Relaxed structures from a DFT study of the reaction Si3H8(g) → SiH(SiH3)2* + H* (dissociative adsorption) at two neighbouring rebonded atoms at a step's foot (bare Si and bare Si) on clean Si(001)-2×1 with rebonded SB steps

They can include metastable forms and reference structures, such as a clean host or a free molecule. Learned potentials proposed many of the starting structures, and made any amorphous part.

A slab (H72Si207), relaxed in r2SCAN+rVV10 with the first 128 atoms held:
279
Lattice="15.3748 0 0 0 30.7495 0 0 0 25" pbc="T T F"
H 1.922 0.789 6
H 5.766 0.789 6
H 9.609 0.789 6
H 13.453 0.789 6
H 1.922 3.055 6
H 5.766 3.055 6
H 9.609 3.055 6
H 13.453 3.055 6
H 1.922 4.633 6
H 5.766 4.633 6
H 9.609 4.633 6
H 13.453 4.633 6
H 1.922 6.899 6
H 5.766 6.899 6
H 9.609 6.899 6
H 13.453 6.899 6
H 1.922 8.476 6
H 5.766 8.476 6
H 9.609 8.476 6
H 13.453 8.476 6
H 1.922 10.742 6
H 5.766 10.742 6
H 9.609 10.742 6
H 13.453 10.742 6
H 1.922 12.32 6
H 5.766 12.32 6
H 9.609 12.32 6
H 13.453 12.32 6
H 1.922 14.586 6
H 5.766 14.586 6
H 9.609 14.586 6
H 13.453 14.586 6
H 1.922 16.164 6
H 5.766 16.164 6
H 9.609 16.164 6
H 13.453 16.164 6
H 1.922 18.43 6
H 5.766 18.43 6
H 9.609 18.43 6
H 13.453 18.43 6
H 1.922 20.007 6
H 5.766 20.007 6
H 9.609 20.007 6
H 13.453 20.007 6
H 1.922 22.273 6
H 5.766 22.273 6
H 9.609 22.273 6
H 13.453 22.273 6
H 1.922 23.851 6
H 5.766 23.851 6
H 9.609 23.851 6
H 13.453 23.851 6
H 1.922 26.117 6
H 5.766 26.117 6
H 9.609 26.117 6
H 13.453 26.117 6
H 1.922 27.695 6
H 5.766 27.695 6
H 9.609 27.695 6
H 13.453 27.695 6
H 1.922 29.961 6
H 5.766 29.961 6
H 9.609 29.961 6
H 13.453 29.961 6
Si 1.922 1.922 6.968
Si 5.766 1.922 6.968
Si 9.609 1.922 6.968
Si 13.453 1.922 6.968
Si 1.922 5.766 6.968
Si 5.766 5.766 6.968
Si 9.609 5.766 6.968
Si 13.453 5.766 6.968
Si 1.922 9.609 6.968
Si 5.766 9.609 6.968
Si 9.609 9.609 6.968
Si 13.453 9.609 6.968
Si 1.922 13.453 6.968
Si 5.766 13.453 6.968
Si 9.609 13.453 6.968
Si 13.453 13.453 6.968
Si 1.922 17.297 6.968
Si 5.766 17.297 6.968
Si 9.609 17.297 6.968
Si 13.453 17.297 6.968
Si 1.922 21.14 6.968
Si 5.766 21.14 6.968
Si 9.609 21.14 6.968
Si 13.453 21.14 6.968
Si 1.922 24.984 6.968
Si 5.766 24.984 6.968
Si 9.609 24.984 6.968
Si 13.453 24.984 6.968
Si 1.922 28.828 6.968
Si 5.766 28.828 6.968
Si 9.609 28.828 6.968
Si 13.453 28.828 6.968
Si 0 1.922 8.327
Si 3.844 1.922 8.327
Si 7.687 1.922 8.327
Si 11.531 1.922 8.327
Si 0 5.766 8.327
Si 3.844 5.766 8.327
Si 7.687 5.766 8.327
Si 11.531 5.766 8.327
Si 0 9.609 8.327
Si 3.844 9.609 8.327
Si 7.687 9.609 8.327
Si 11.531 9.609 8.327
Si 0 13.453 8.327
Si 3.844 13.453 8.327
Si 7.687 13.453 8.327
Si 11.531 13.453 8.327
Si 0 17.297 8.327
Si 3.844 17.297 8.327
Si 7.687 17.297 8.327
Si 11.531 17.297 8.327
Si 0 21.14 8.327
Si 3.844 21.14 8.327
Si 7.687 21.14 8.327
Si 11.531 21.14 8.327
Si 0 24.984 8.327
Si 3.844 24.984 8.327
Si 7.687 24.984 8.327
Si 11.531 24.984 8.327
Si 0 28.828 8.327
Si 3.844 28.828 8.327
Si 7.687 28.828 8.327
Si 11.531 28.828 8.327
Si 0 3.834 9.616
Si 7.687 3.833 9.615
Si 3.843 3.854 9.616
Si 11.532 3.852 9.61
Si 3.829 11.529 9.626
Si 7.636 11.518 9.615
Si 11.52 11.531 9.612
Si 15.329 11.517 9.617
Si 0.014 26.907 9.618
Si 3.891 26.923 9.619
Si 7.702 26.907 9.619
Si 11.579 26.923 9.619
Si 3.886 15.372 9.668
Si 7.687 15.375 9.677
Si 11.573 15.373 9.669
Si 15.372 15.375 9.678
Si 3.872 19.219 9.714
Si 7.654 19.216 9.714
Si 11.559 19.219 9.712
Si 15.34 19.216 9.713
Si 3.852 23.06 9.675
Si 7.652 23.063 9.671
Si 11.539 23.059 9.676
Si 15.34 23.063 9.671
Si 0.002 7.702 9.792
Si 3.845 7.716 9.788
Si 7.687 7.701 9.791
Si 11.532 7.713 9.782
Si 3.841 30.737 9.793
Si 7.686 30.725 9.784
Si 11.528 30.737 9.792
Si 15.373 30.725 9.784
Si 1.921 3.847 10.941
Si 5.766 3.847 10.941
Si 9.613 3.842 10.932
Si 13.449 3.844 10.935
Si 1.885 11.494 10.897
Si 9.572 11.486 10.867
Si 1.955 26.946 10.889
Si 9.643 26.946 10.889
Si 5.73 11.565 10.979
Si 13.42 11.563 10.958
Si 1.951 15.359 10.963
Si 9.639 15.352 10.965
Si 1.918 19.217 11.01
Si 9.606 19.213 11.011
Si 1.904 23.076 10.965
Si 9.59 23.076 10.966
Si 5.804 26.867 10.971
Si 13.492 26.868 10.97
Si 5.787 15.404 11.079
Si 13.472 15.4 11.082
Si 5.75 23.025 11.08
Si 13.438 23.024 11.081
Si 1.927 7.744 11.232
Si 9.615 7.741 11.221
Si 5.765 7.759 11.233
Si 13.449 7.759 11.224
Si 5.762 19.213 11.187
Si 13.447 19.212 11.186
Si 1.912 30.703 11.229
Si 5.768 30.688 11.227
Si 9.601 30.702 11.227
Si 13.455 30.688 11.227
Si 1.916 13.394 12.214
Si 9.607 13.373 12.193
Si 1.93 25.047 12.203
Si 9.616 25.047 12.204
Si 1.938 17.268 12.313
Si 9.628 17.264 12.318
Si 1.91 21.166 12.316
Si 9.597 21.163 12.315
Si 9.712 5.68 12.439
Si 13.349 5.69 12.442
Si 5.791 13.449 12.364
Si 13.467 13.437 12.358
Si 5.736 24.984 12.357
Si 13.423 24.985 12.356
Si 1.814 2.012 12.459
Si 5.866 2.004 12.455
Si 9.505 2.011 12.455
Si 13.55 2.005 12.454
Si 2.025 5.684 12.457
Si 5.664 5.691 12.456
Si 9.515 9.81 12.505
Si 13.555 9.828 12.534
Si 2.003 28.646 12.539
Si 9.691 28.646 12.54
Si 1.829 9.796 12.559
Si 5.881 9.815 12.575
Si 5.754 17.246 12.562
Si 13.441 17.246 12.562
Si 5.779 21.178 12.56
Si 13.467 21.176 12.559
Si 5.662 28.627 12.554
Si 13.35 28.627 12.554
Si 3.843 2.905 13.194
Si 11.529 2.905 13.2
Si 7.688 4.787 13.188
Si 15.37 4.79 13.189
Si 7.684 27.734 13.344
Si 15.372 27.735 13.345
Si 11.522 10.647 13.441
Si 3.846 10.697 13.356
Si 0.03 12.942 13.616
Si 7.732 12.937 13.609
Si 3.803 13.144 13.581
Si 11.477 13.145 13.582
Si 0.038 25.281 13.568
Si 7.727 25.282 13.57
Si 3.803 25.497 13.615
Si 11.491 25.5 13.614
Si 3.738 17.027 13.84
Si 11.429 17.033 13.844
Si 0.103 17.172 13.793
Si 7.79 17.157 13.794
Si 0.111 21.333 13.838
Si 3.749 21.284 13.797
Si 7.798 21.35 13.838
Si 11.436 21.287 13.793
Si 7.686 2.558 13.9
Si 15.367 2.561 13.9
Si 3.845 5.136 13.9
Si 11.53 5.152 13.89
Si 0.007 10.449 14.006
Si 7.743 10.447 14.009
Si 3.816 27.993 13.988
Si 11.503 27.994 13.989
Si 0.939 14.964 14.411
Si 8.648 14.957 14.416
Si 2.889 23.473 14.404
Si 10.578 23.478 14.404
Si 2.975 19.163 14.561
Si 10.696 19.171 14.594
Si 8.467 19.237 14.732
H 9.038 7.434 14.753
H 13.865 7.506 14.803
Si 0.751 19.233 14.799
Si 0.663 23.412 15.003
Si 8.352 23.422 15.019
H 11.433 10.01 15.088
Si 3.169 14.985 15.055
Si 10.87 14.988 15.058
Si 9.44 7.694 16.158
Si 13.437 7.762 16.201
Si 11.416 8.959 16.268
H 9.735 6.4 16.829
H 13.19 6.468 16.887
H 8.361 8.404 16.883
H 14.479 8.528 16.924
H 11.391 9.884 17.433

A slab (H72Si207), relaxed in r2SCAN+rVV10 with the first 128 atoms held:
279
Lattice="15.3748 0 0 0 30.7495 0 0 0 25" pbc="T T F"
H 1.922 0.789 6
H 5.766 0.789 6
H 9.609 0.789 6
H 13.453 0.789 6
H 1.922 3.055 6
H 5.766 3.055 6
H 9.609 3.055 6
H 13.453 3.055 6
H 1.922 4.633 6
H 5.766 4.633 6
H 9.609 4.633 6
H 13.453 4.633 6
H 1.922 6.899 6
H 5.766 6.899 6
H 9.609 6.899 6
H 13.453 6.899 6
H 1.922 8.476 6
H 5.766 8.476 6
H 9.609 8.476 6
H 13.453 8.476 6
H 1.922 10.742 6
H 5.766 10.742 6
H 9.609 10.742 6
H 13.453 10.742 6
H 1.922 12.32 6
H 5.766 12.32 6
H 9.609 12.32 6
H 13.453 12.32 6
H 1.922 14.586 6
H 5.766 14.586 6
H 9.609 14.586 6
H 13.453 14.586 6
H 1.922 16.164 6
H 5.766 16.164 6
H 9.609 16.164 6
H 13.453 16.164 6
H 1.922 18.43 6
H 5.766 18.43 6
H 9.609 18.43 6
H 13.453 18.43 6
H 1.922 20.007 6
H 5.766 20.007 6
H 9.609 20.007 6
H 13.453 20.007 6
H 1.922 22.273 6
H 5.766 22.273 6
H 9.609 22.273 6
H 13.453 22.273 6
H 1.922 23.851 6
H 5.766 23.851 6
H 9.609 23.851 6
H 13.453 23.851 6
H 1.922 26.117 6
H 5.766 26.117 6
H 9.609 26.117 6
H 13.453 26.117 6
H 1.922 27.695 6
H 5.766 27.695 6
H 9.609 27.695 6
H 13.453 27.695 6
H 1.922 29.961 6
H 5.766 29.961 6
H 9.609 29.961 6
H 13.453 29.961 6
Si 1.922 1.922 6.968
Si 5.766 1.922 6.968
Si 9.609 1.922 6.968
Si 13.453 1.922 6.968
Si 1.922 5.766 6.968
Si 5.766 5.766 6.968
Si 9.609 5.766 6.968
Si 13.453 5.766 6.968
Si 1.922 9.609 6.968
Si 5.766 9.609 6.968
Si 9.609 9.609 6.968
Si 13.453 9.609 6.968
Si 1.922 13.453 6.968
Si 5.766 13.453 6.968
Si 9.609 13.453 6.968
Si 13.453 13.453 6.968
Si 1.922 17.297 6.968
Si 5.766 17.297 6.968
Si 9.609 17.297 6.968
Si 13.453 17.297 6.968
Si 1.922 21.14 6.968
Si 5.766 21.14 6.968
Si 9.609 21.14 6.968
Si 13.453 21.14 6.968
Si 1.922 24.984 6.968
Si 5.766 24.984 6.968
Si 9.609 24.984 6.968
Si 13.453 24.984 6.968
Si 1.922 28.828 6.968
Si 5.766 28.828 6.968
Si 9.609 28.828 6.968
Si 13.453 28.828 6.968
Si 0 1.922 8.327
Si 3.844 1.922 8.327
Si 7.687 1.922 8.327
Si 11.531 1.922 8.327
Si 0 5.766 8.327
Si 3.844 5.766 8.327
Si 7.687 5.766 8.327
Si 11.531 5.766 8.327
Si 0 9.609 8.327
Si 3.844 9.609 8.327
Si 7.687 9.609 8.327
Si 11.531 9.609 8.327
Si 0 13.453 8.327
Si 3.844 13.453 8.327
Si 7.687 13.453 8.327
Si 11.531 13.453 8.327
Si 0 17.297 8.327
Si 3.844 17.297 8.327
Si 7.687 17.297 8.327
Si 11.531 17.297 8.327
Si 0 21.14 8.327
Si 3.844 21.14 8.327
Si 7.687 21.14 8.327
Si 11.531 21.14 8.327
Si 0 24.984 8.327
Si 3.844 24.984 8.327
Si 7.687 24.984 8.327
Si 11.531 24.984 8.327
Si 0 28.828 8.327
Si 3.844 28.828 8.327
Si 7.687 28.828 8.327
Si 11.531 28.828 8.327
Si 7.686 3.833 9.614
Si 15.373 3.834 9.616
Si 3.837 3.852 9.613
Si 11.526 3.854 9.616
Si 0.013 11.528 9.626
Si 3.89 11.515 9.618
Si 7.695 11.53 9.612
Si 11.585 11.517 9.612
Si 0.012 26.907 9.618
Si 3.89 26.923 9.619
Si 7.7 26.908 9.618
Si 11.578 26.923 9.619
Si 3.853 15.375 9.674
Si 7.654 15.373 9.671
Si 11.542 15.376 9.674
Si 15.339 15.373 9.673
Si 3.873 19.218 9.716
Si 7.655 19.218 9.71
Si 11.56 19.218 9.717
Si 15.341 19.218 9.711
Si 3.852 23.061 9.673
Si 7.653 23.063 9.671
Si 11.54 23.06 9.674
Si 15.34 23.062 9.673
Si 3.842 7.711 9.784
Si 7.684 7.705 9.794
Si 11.529 7.709 9.781
Si 15.373 7.707 9.8
Si 3.84 30.737 9.793
Si 7.685 30.724 9.783
Si 11.526 30.737 9.794
Si 15.371 30.724 9.783
Si 1.919 3.845 10.942
Si 5.76 3.839 10.929
Si 9.605 3.846 10.943
Si 13.45 3.844 10.937
Si 1.958 11.488 10.894
Si 9.647 11.484 10.856
Si 1.954 26.945 10.886
Si 9.642 26.946 10.886
Si 5.797 11.558 10.965
Si 13.487 11.56 10.982
Si 1.906 15.354 10.964
Si 9.595 15.353 10.962
Si 1.915 19.217 11.011
Si 9.602 19.215 11.012
Si 1.906 23.079 10.965
Si 9.593 23.079 10.964
Si 5.803 26.868 10.97
Si 13.49 26.867 10.972
Si 5.75 15.403 11.078
Si 13.435 15.405 11.083
Si 5.748 23.027 11.078
Si 13.435 23.025 11.082
Si 1.925 7.74 11.234
Si 9.61 7.739 11.223
Si 5.759 7.758 11.231
Si 13.442 7.755 11.232
Si 5.768 19.215 11.183
Si 13.454 19.216 11.187
Si 1.909 30.701 11.226
Si 5.769 30.687 11.225
Si 9.596 30.705 11.23
Si 13.453 30.688 11.227
Si 1.927 13.387 12.21
Si 9.615 13.371 12.182
Si 1.927 25.049 12.203
Si 9.611 25.05 12.203
Si 1.9 17.265 12.312
Si 9.585 17.262 12.315
Si 1.902 21.168 12.314
Si 9.586 21.168 12.312
Si 5.658 5.679 12.432
Si 5.74 13.44 12.352
Si 13.414 13.446 12.364
Si 5.733 24.985 12.356
Si 13.42 24.984 12.36
Si 1.808 2.007 12.456
Si 5.869 2.004 12.45
Si 9.494 2.014 12.463
Si 13.548 2.005 12.454
Si 2.032 5.68 12.461
Si 9.713 5.686 12.456
Si 13.346 5.687 12.451
Si 9.707 9.814 12.493
Si 1.998 28.644 12.538
Si 9.684 28.645 12.538
Si 2.015 9.795 12.555
Si 5.656 9.827 12.553
Si 13.324 9.808 12.58
Si 5.776 17.249 12.555
Si 13.459 17.252 12.562
Si 5.775 21.18 12.554
Si 13.46 21.179 12.562
Si 5.661 28.627 12.552
Si 13.348 28.627 12.554
Si 3.841 2.892 13.184
Si 11.523 2.905 13.195
Si -0.001 4.788 13.187
Si 7.683 4.795 13.193
Si 7.679 27.732 13.348
Si 15.367 27.733 13.348
Si 7.702 10.671 13.427
Si 15.364 10.691 13.352
Si 3.81 12.92 13.616
Si 11.477 12.918 13.612
Si 0.033 13.15 13.573
Si 7.738 13.165 13.562
Si 0.037 25.277 13.572
Si 7.722 25.277 13.571
Si 3.802 25.506 13.613
Si 11.486 25.503 13.615
Si 0.106 17.097 13.837
Si 3.745 17.116 13.792
Si 7.789 17.095 13.839
Si 11.426 17.118 13.802
Si 0.107 21.332 13.838
Si 3.746 21.311 13.795
Si 7.79 21.334 13.834
Si 11.426 21.309 13.801
Si 7.676 2.559 13.915
Si 15.365 2.56 13.9
Si 3.856 5.12 13.897
Si 11.531 5.138 13.9
Si 3.825 10.436 14.022
Si 11.464 10.427 14.018
Si 3.813 27.997 13.985
Si 11.498 27.994 13.983
Si 2.878 14.932 14.4
Si 10.548 14.936 14.403
Si 2.878 23.491 14.405
Si 10.552 23.491 14.404
Si 2.92 19.213 14.541
Si 10.581 19.213 14.539
Si 0.699 19.214 14.803
Si 8.36 19.215 14.811
H 5.569 7.748 14.853
Si 0.654 15.015 15.022
Si 8.331 15.017 15.031
Si 0.655 23.413 15.021
Si 8.33 23.414 15.025
H 8.063 10.15 15.082
H 7.563 6.447 15.345
Si 6.597 7.454 15.878
Si 7.785 9.396 16.428
H 10.577 7.969 16.603
H 5.972 6.929 17.116
H 6.942 10.371 17.165
Si 9.858 8.966 17.429
H 10.647 10.201 17.618
H 9.529 8.377 18.756

A slab (H72Si207), relaxed in r2SCAN+rVV10 with the first 128 atoms held:
279
Lattice="15.3748 0 0 0 30.7495 0 0 0 25" pbc="T T F"
H 1.922 0.789 6
H 5.766 0.789 6
H 9.609 0.789 6
H 13.453 0.789 6
H 1.922 3.055 6
H 5.766 3.055 6
H 9.609 3.055 6
H 13.453 3.055 6
H 1.922 4.633 6
H 5.766 4.633 6
H 9.609 4.633 6
H 13.453 4.633 6
H 1.922 6.899 6
H 5.766 6.899 6
H 9.609 6.899 6
H 13.453 6.899 6
H 1.922 8.476 6
H 5.766 8.476 6
H 9.609 8.476 6
H 13.453 8.476 6
H 1.922 10.742 6
H 5.766 10.742 6
H 9.609 10.742 6
H 13.453 10.742 6
H 1.922 12.32 6
H 5.766 12.32 6
H 9.609 12.32 6
H 13.453 12.32 6
H 1.922 14.586 6
H 5.766 14.586 6
H 9.609 14.586 6
H 13.453 14.586 6
H 1.922 16.164 6
H 5.766 16.164 6
H 9.609 16.164 6
H 13.453 16.164 6
H 1.922 18.43 6
H 5.766 18.43 6
H 9.609 18.43 6
H 13.453 18.43 6
H 1.922 20.007 6
H 5.766 20.007 6
H 9.609 20.007 6
H 13.453 20.007 6
H 1.922 22.273 6
H 5.766 22.273 6
H 9.609 22.273 6
H 13.453 22.273 6
H 1.922 23.851 6
H 5.766 23.851 6
H 9.609 23.851 6
H 13.453 23.851 6
H 1.922 26.117 6
H 5.766 26.117 6
H 9.609 26.117 6
H 13.453 26.117 6
H 1.922 27.695 6
H 5.766 27.695 6
H 9.609 27.695 6
H 13.453 27.695 6
H 1.922 29.961 6
H 5.766 29.961 6
H 9.609 29.961 6
H 13.453 29.961 6
Si 1.922 1.922 6.968
Si 5.766 1.922 6.968
Si 9.609 1.922 6.968
Si 13.453 1.922 6.968
Si 1.922 5.766 6.968
Si 5.766 5.766 6.968
Si 9.609 5.766 6.968
Si 13.453 5.766 6.968
Si 1.922 9.609 6.968
Si 5.766 9.609 6.968
Si 9.609 9.609 6.968
Si 13.453 9.609 6.968
Si 1.922 13.453 6.968
Si 5.766 13.453 6.968
Si 9.609 13.453 6.968
Si 13.453 13.453 6.968
Si 1.922 17.297 6.968
Si 5.766 17.297 6.968
Si 9.609 17.297 6.968
Si 13.453 17.297 6.968
Si 1.922 21.14 6.968
Si 5.766 21.14 6.968
Si 9.609 21.14 6.968
Si 13.453 21.14 6.968
Si 1.922 24.984 6.968
Si 5.766 24.984 6.968
Si 9.609 24.984 6.968
Si 13.453 24.984 6.968
Si 1.922 28.828 6.968
Si 5.766 28.828 6.968
Si 9.609 28.828 6.968
Si 13.453 28.828 6.968
Si 0 1.922 8.327
Si 3.844 1.922 8.327
Si 7.687 1.922 8.327
Si 11.531 1.922 8.327
Si 0 5.766 8.327
Si 3.844 5.766 8.327
Si 7.687 5.766 8.327
Si 11.531 5.766 8.327
Si 0 9.609 8.327
Si 3.844 9.609 8.327
Si 7.687 9.609 8.327
Si 11.531 9.609 8.327
Si 0 13.453 8.327
Si 3.844 13.453 8.327
Si 7.687 13.453 8.327
Si 11.531 13.453 8.327
Si 0 17.297 8.327
Si 3.844 17.297 8.327
Si 7.687 17.297 8.327
Si 11.531 17.297 8.327
Si 0 21.14 8.327
Si 3.844 21.14 8.327
Si 7.687 21.14 8.327
Si 11.531 21.14 8.327
Si 0 24.984 8.327
Si 3.844 24.984 8.327
Si 7.687 24.984 8.327
Si 11.531 24.984 8.327
Si 0 28.828 8.327
Si 3.844 28.828 8.327
Si 7.687 28.828 8.327
Si 11.531 28.828 8.327
Si -0.001 3.834 9.617
Si 7.686 3.833 9.615
Si 3.839 3.853 9.614
Si 11.529 3.853 9.615
Si 0.013 11.528 9.625
Si 3.889 11.515 9.618
Si 7.693 11.53 9.612
Si 11.585 11.518 9.609
Si 0.012 26.908 9.618
Si 3.89 26.923 9.619
Si 7.699 26.907 9.618
Si 11.577 26.923 9.618
Si 3.853 15.375 9.674
Si 7.654 15.373 9.672
Si 11.542 15.376 9.673
Si 15.339 15.373 9.673
Si 3.874 19.218 9.717
Si 7.655 19.218 9.71
Si 11.559 19.218 9.717
Si 15.341 19.218 9.71
Si 3.852 23.06 9.674
Si 7.653 23.063 9.672
Si 11.54 23.06 9.674
Si 15.34 23.062 9.672
Si 3.84 7.711 9.784
Si 7.683 7.705 9.794
Si 11.529 7.709 9.781
Si 15.371 7.706 9.8
Si 3.84 30.737 9.794
Si 7.684 30.724 9.783
Si 11.527 30.737 9.793
Si 15.373 30.724 9.783
Si 1.921 3.846 10.941
Si 5.761 3.843 10.934
Si 9.608 3.842 10.939
Si 13.45 3.845 10.939
Si 1.957 11.488 10.895
Si 9.647 11.484 10.852
Si 1.954 26.945 10.887
Si 9.641 26.945 10.886
Si 5.795 11.56 10.964
Si 13.486 11.563 10.976
Si 1.905 15.354 10.964
Si 9.596 15.352 10.963
Si 1.915 19.217 11.01
Si 9.602 19.214 11.013
Si 1.906 23.078 10.965
Si 9.593 23.079 10.965
Si 5.802 26.867 10.972
Si 13.49 26.867 10.97
Si 5.749 15.402 11.079
Si 13.435 15.405 11.082
Si 5.748 23.027 11.079
Si 13.435 23.025 11.081
Si 1.924 7.741 11.234
Si 9.61 7.737 11.223
Si 5.757 7.758 11.231
Si 13.441 7.755 11.234
Si 5.768 19.214 11.186
Si 13.453 19.215 11.185
Si 1.911 30.702 11.229
Si 5.768 30.689 11.228
Si 9.596 30.702 11.228
Si 13.455 30.686 11.225
Si 1.928 13.386 12.211
Si 9.616 13.37 12.182
Si 1.925 25.049 12.203
Si 9.613 25.05 12.203
Si 1.899 17.265 12.311
Si 9.586 17.26 12.316
Si 1.901 21.167 12.314
Si 9.587 21.168 12.312
Si 5.658 5.686 12.442
Si 5.742 13.442 12.355
Si 13.417 13.445 12.362
Si 5.733 24.984 12.359
Si 13.42 24.984 12.357
Si 1.814 2.011 12.458
Si 5.867 2.005 12.455
Si 9.495 2.009 12.459
Si 13.553 2.001 12.452
Si 2.032 5.681 12.461
Si 9.718 5.68 12.452
Si 13.344 5.686 12.456
Si 9.702 9.814 12.487
Si 1.998 28.644 12.538
Si 9.686 28.644 12.537
Si 2.013 9.794 12.556
Si 5.65 9.827 12.55
Si 13.328 9.814 12.572
Si 5.775 17.247 12.558
Si 13.459 17.252 12.56
Si 5.774 21.181 12.557
Si 13.46 21.177 12.56
Si 5.66 28.627 12.554
Si 13.348 28.626 12.552
Si 3.843 2.903 13.194
Si 11.526 2.894 13.189
Si -0.001 4.791 13.188
Si 7.685 4.795 13.184
Si 7.68 27.733 13.347
Si 15.367 27.732 13.348
Si 7.695 10.673 13.415
Si 15.366 10.695 13.354
Si 3.81 12.921 13.62
Si 11.479 12.916 13.61
Si 0.034 13.151 13.573
Si 7.741 13.162 13.562
Si 0.035 25.276 13.57
Si 7.724 25.278 13.571
Si 3.799 25.504 13.615
Si 11.489 25.505 13.614
Si 0.104 17.095 13.835
Si 3.741 17.115 13.792
Si 7.791 17.087 13.842
Si 11.428 17.117 13.802
Si 0.104 21.331 13.837
Si 3.744 21.311 13.798
Si 7.792 21.332 13.836
Si 11.428 21.306 13.8
Si 7.68 2.564 13.908
Si 15.368 2.563 13.899
Si 3.853 5.135 13.906
Si 11.529 5.122 13.902
Si 3.824 10.433 14.021
Si 11.463 10.426 14.006
Si 3.812 27.995 13.986
Si 11.5 27.996 13.985
Si 2.869 14.931 14.4
Si 10.555 14.935 14.41
Si 2.869 23.491 14.405
Si 10.564 23.49 14.406
Si 2.918 19.212 14.541
Si 10.584 19.212 14.541
Si 0.696 19.213 14.799
Si 8.362 19.212 14.807
H 7.969 10.122 15.031
Si 0.644 15.014 15.03
Si 8.339 15.012 15.039
Si 0.646 23.413 15.024
Si 8.341 23.414 15.019
H 7.051 6.798 15.321
H 9.466 6.977 15.576
Si 8.154 7.268 16.204
Si 7.961 9.581 16.502
H 9.903 12.041 16.845
H 6.607 9.996 16.951
H 8.056 6.593 17.522
H 10.915 9.938 17.581
Si 9.687 10.762 17.563
H 9.241 11.043 18.953
